Relaxed surfaces of SnMn22B6 (Fm-3m)

Miller indices refer to the conventional cell with roughly a = 10.9 Å. A slab's termination, or an adsorbate's site, needn't be the most stable one. Unless it was free, the lattice is the bulk crystal's, which may come from another functional.

A (111) slab (12 B, 44 Mn and 2 Sn atoms, net moment 16 μB), relaxed in r2SCAN with the first 23 atoms held:
58
Lattice="7.7308 0 0 -3.7993 6.7572 0 0 0 25.9626" pbc="T T F"
B 0.003 2.618 10.637
B 1.704 5.514 10.656
B -1.57 5.456 10.772
Mn 3.899 2.247 10.896
Mn 0.069 4.507 11.581
Mn 2.651 0.031 12.498
Mn 1.335 2.336 12.462
Mn -1.286 2.385 12.487
Mn 2.555 4.354 12.518
Mn 5.195 4.395 12.477
Mn 1.221 6.735 12.48
Sn 3.916 6.756 12.473
Mn 3.927 2.226 13.445
Mn 0.021 4.503 14.076
B 2.221 1.315 14.266
B 3.923 4.141 14.337
B 5.588 1.242 14.357
Mn 0.038 1.551 14.64
Mn 2.56 5.928 14.637
Mn -2.465 5.962 14.683
Mn 3.866 0.138 14.886
Mn 5.724 3.293 14.886
Mn 2.088 3.296 14.953
Mn 0.014 4.539 6.998
Mn 0.023 0.011 7.939
B 1.713 3.542 7.971
B -1.641 3.616 7.986
B 0.002 6.435 7.983
Mn 2.539 1.462 8.086
Mn 3.918 3.835 8.114
Mn 5.214 1.491 8.157
Mn -0.002 2.423 8.532
Mn 1.846 5.595 8.541
Mn -1.784 5.593 8.635
Mn 1.888 3.437 10.091
Mn -1.791 3.48 10.065
Mn 0.044 6.646 10.069
Mn 1.391 0.85 10.289
Mn 6.365 0.843 10.268
Mn 3.89 5.159 10.283
Mn 2.061 1.18 16.372
Mn 5.709 1.172 16.415
Mn 3.912 4.35 16.401
Mn -1.244 5.273 16.622
Mn 0.008 2.961 16.651
Mn 1.367 5.265 16.662
B 3.838 0.322 16.907
B 5.557 3.213 16.927
B 2.26 3.172 17.029
Mn 3.921 6.723 17.236
Mn 3.885 2.221 17.956
Mn 2.536 0.074 18.748
Mn 1.254 2.122 18.677
Mn 5.111 4.42 18.726
Mn 6.375 2.071 18.8
Mn 2.685 4.474 18.756
Mn 1.267 6.755 18.76
Sn 0.004 4.433 19.46

A (111) slab (12 B, 44 Mn and 2 Sn atoms, net moment 14.8 μB), relaxed in r2SCAN with the first 23 atoms held:
58
Lattice="7.7308 0 0 -3.7993 6.7572 0 0 0 26.0087" pbc="T T F"
Mn -1.787 3.476 11.05
Mn 1.866 3.461 11.09
Mn 0.049 6.644 11.069
Mn 1.37 0.84 11.292
Mn 6.394 0.829 11.256
Mn 3.895 5.179 11.271
B 0.003 2.618 11.62
B 1.704 5.514 11.639
B -1.57 5.456 11.755
Mn 3.899 2.247 11.879
Mn 0.069 4.507 12.564
Mn 1.335 2.336 13.445
Mn 2.651 0.031 13.481
Mn -1.286 2.385 13.47
Mn 2.555 4.354 13.501
Mn 5.195 4.395 13.46
Mn 1.221 6.735 13.464
Sn 3.916 6.756 13.456
Mn 3.927 2.226 14.428
Mn 0.021 4.503 15.059
B 2.221 1.315 15.249
B 5.588 1.242 15.34
B 3.923 4.141 15.32
Sn 3.868 2.326 6.514
Mn 1.178 2.343 7.165
Mn -2.553 4.714 7.199
Mn 2.597 4.656 7.227
Mn -1.191 6.681 7.16
Mn -1.264 2.361 7.265
Mn 1.357 6.756 7.274
Mn 0.066 4.537 8.045
Mn 7.686 0.041 8.705
B -1.639 3.647 8.973
B 1.735 3.526 9.051
B 0.06 6.427 9.051
Mn 2.531 1.452 9.213
Mn 5.165 1.518 9.333
Mn 3.897 3.723 9.304
Mn 0.021 2.436 9.553
Mn -1.769 5.602 9.648
Mn 1.874 5.57 9.562
Mn 0.032 1.566 15.674
Mn -2.403 5.926 15.662
Mn 2.552 5.935 15.66
Mn 3.86 0.124 15.878
Mn 2.06 3.303 15.87
Mn 5.729 3.301 15.882
Mn 2.055 1.178 17.399
Mn 5.689 1.181 17.43
Mn 3.898 4.366 17.42
Mn 0.044 2.908 17.795
Mn -1.197 5.219 17.781
Mn 1.42 5.261 17.797
B 3.837 0.327 17.959
B 2.194 3.215 18.004
B 5.521 3.224 17.961
Mn -3.763 6.726 18.014
Mn 3.866 2.245 18.991

A (110) slab (18 B, 66 Mn and 3 Sn atoms, net moment 27.8 μB), relaxed in r2SCAN with the first 29 atoms held:
87
Lattice="7.7521 0 0 -0.0899 10.9622 0 0 0 24.7788" pbc="T T F"
Mn 3.765 5.517 11.016
Mn 1.224 2.01 11.205
Mn 6.247 1.992 11.238
Mn 1.159 9.139 11.151
Mn 6.23 9.131 11.197
B 5.985 5.589 11.468
B 1.477 5.496 11.568
Mn 7.6 4.243 11.675
Mn 7.61 6.85 11.658
Mn 3.72 1.334 11.909
Mn 3.68 9.758 11.886
B 2.048 0.02 12.1
B 5.391 0.056 12.101
Mn 5.082 7.472 12.347
Mn 2.432 3.668 12.392
Mn 5.086 3.704 12.373
Mn 2.346 7.501 12.385
Mn 7.617 0.139 12.526
Mn 1.93 1.385 13.707
B 3.763 2.444 13.692
Mn 7.62 2.843 13.742
Mn 6.414 5.538 13.693
Mn 1.026 5.63 13.746
Sn 3.711 5.597 13.718
Mn 7.541 8.324 13.708
B 3.713 8.717 13.691
Mn 1.844 9.741 13.738
Mn 5.508 9.773 13.735
Mn 5.554 1.349 13.763
Mn 7.603 0.001 7.011
Mn 5.086 3.857 7.161
Mn 2.381 7.35 7.201
Mn 5.124 7.337 7.234
Mn 2.506 3.774 7.315
B 2.161 0.007 7.601
Mn 3.805 1.378 7.552
Mn 3.763 9.655 7.661
B 5.51 0.012 7.798
Mn 7.631 6.851 7.943
Mn 7.686 4.196 7.95
B 5.952 5.495 8.225
B 1.544 5.552 8.272
Mn 1.29 1.886 8.402
Mn 6.265 1.999 8.43
Mn 1.236 9.173 8.41
Mn 6.255 9.108 8.536
Mn 3.737 5.662 8.559
Mn 2.64 0.031 9.848
Sn 7.668 0.088 9.818
Mn 3.725 2.806 9.843
B 7.658 3.161 9.836
Mn 5.802 6.82 9.826
B 7.64 7.9 9.798
Mn 3.767 8.284 9.849
Mn 4.979 0.087 9.9
Mn 5.763 4.22 9.858
Mn 1.698 4.262 9.874
Mn 1.694 6.838 9.895
Mn 7.623 0.102 15.002
Mn 2.332 3.672 15.064
Mn 5.057 3.66 15.056
Mn 2.284 7.497 15.148
Mn 5.028 7.505 15.085
B 2.101 0.141 15.324
B 5.381 0.084 15.418
Mn 3.71 1.393 15.512
Mn 3.659 9.783 15.547
Mn 7.583 4.322 15.715
Mn 7.544 6.847 15.715
B 1.468 5.548 16.012
B 5.821 5.537 15.968
Mn 1.159 1.926 16.202
Mn 6.246 1.957 16.252
Mn 6.237 9.242 16.284
Mn 1.164 9.319 16.403
Mn 3.691 5.613 16.637
Mn 3.793 2.865 17.396
B 7.623 2.979 17.404
B 7.575 8.118 17.397
Mn 3.707 8.365 17.48
Mn 2.463 0.216 17.582
Mn 4.918 0.216 17.565
Mn 1.584 4.125 17.722
Mn 5.927 4.214 17.66
Mn 1.522 6.933 17.778
Mn 5.845 6.949 17.751
Sn 7.571 0.317 18.159

A (100) slab (12 B, 44 Mn and 2 Sn atoms, net moment 18.6 μB), relaxed in r2SCAN with the first 24 atoms held:
58
Lattice="7.7308 0 0 0.042 7.7306 0 0 0 24.0865" pbc="T T F"
Mn 7.74 3.82 9.944
Mn 3.862 7.719 9.944
B 7.764 7.722 10.39
Mn 2.505 2.491 10.74
Mn 5.211 2.527 10.751
Mn 5.176 5.148 10.777
Mn 2.555 5.198 10.751
Mn 5.887 0.005 11.436
Mn 7.69 1.793 11.399
Mn 0.037 5.887 11.436
Mn 1.835 7.68 11.399
Mn 3.805 1.11 12.711
B 1.614 1.605 12.651
Mn 1.131 3.799 12.711
Sn 3.826 3.805 12.69
Mn 6.492 3.844 12.678
B 6.062 6.029 12.653
Mn 3.88 6.471 12.678
B 6.07 1.666 12.766
B 1.699 6.061 12.766
Mn 7.709 1.776 14.007
Mn 7.707 5.854 13.973
Mn 1.818 7.699 14.007
Mn 5.896 7.675 13.973
Sn 7.757 7.715 6.61
Mn 7.752 5.087 7.195
Mn 5.129 7.725 7.195
Mn 2.593 0.028 7.25
Mn 0.042 2.593 7.25
B 2.216 2.204 7.402
B 5.613 2.17 7.426
B 2.201 5.602 7.426
B 5.644 5.614 7.405
Mn 3.919 2.017 8.418
Mn 2.039 3.908 8.418
Mn 5.732 3.874 8.414
Mn 3.905 5.71 8.414
Mn 6.408 1.206 9.13
Mn 1.26 1.253 9.124
Mn 1.241 6.401 9.13
Mn 6.465 6.43 9.18
B 3.847 3.826 9.394
Mn 5.193 5.165 14.648
Mn 2.462 2.448 14.718
Mn 5.115 2.443 14.653
Mn 2.47 5.102 14.653
B 7.691 7.65 15.045
Mn 7.692 3.829 15.311
Mn 3.871 7.671 15.311
B 3.831 3.81 16.027
Mn 6.446 6.411 16.328
Mn 1.159 1.152 16.443
Mn 6.334 1.232 16.375
Mn 1.267 6.327 16.375
Mn 5.799 3.794 17.034
Mn 3.825 5.778 17.034
Mn 3.808 1.835 17.078
Mn 1.856 3.798 17.078
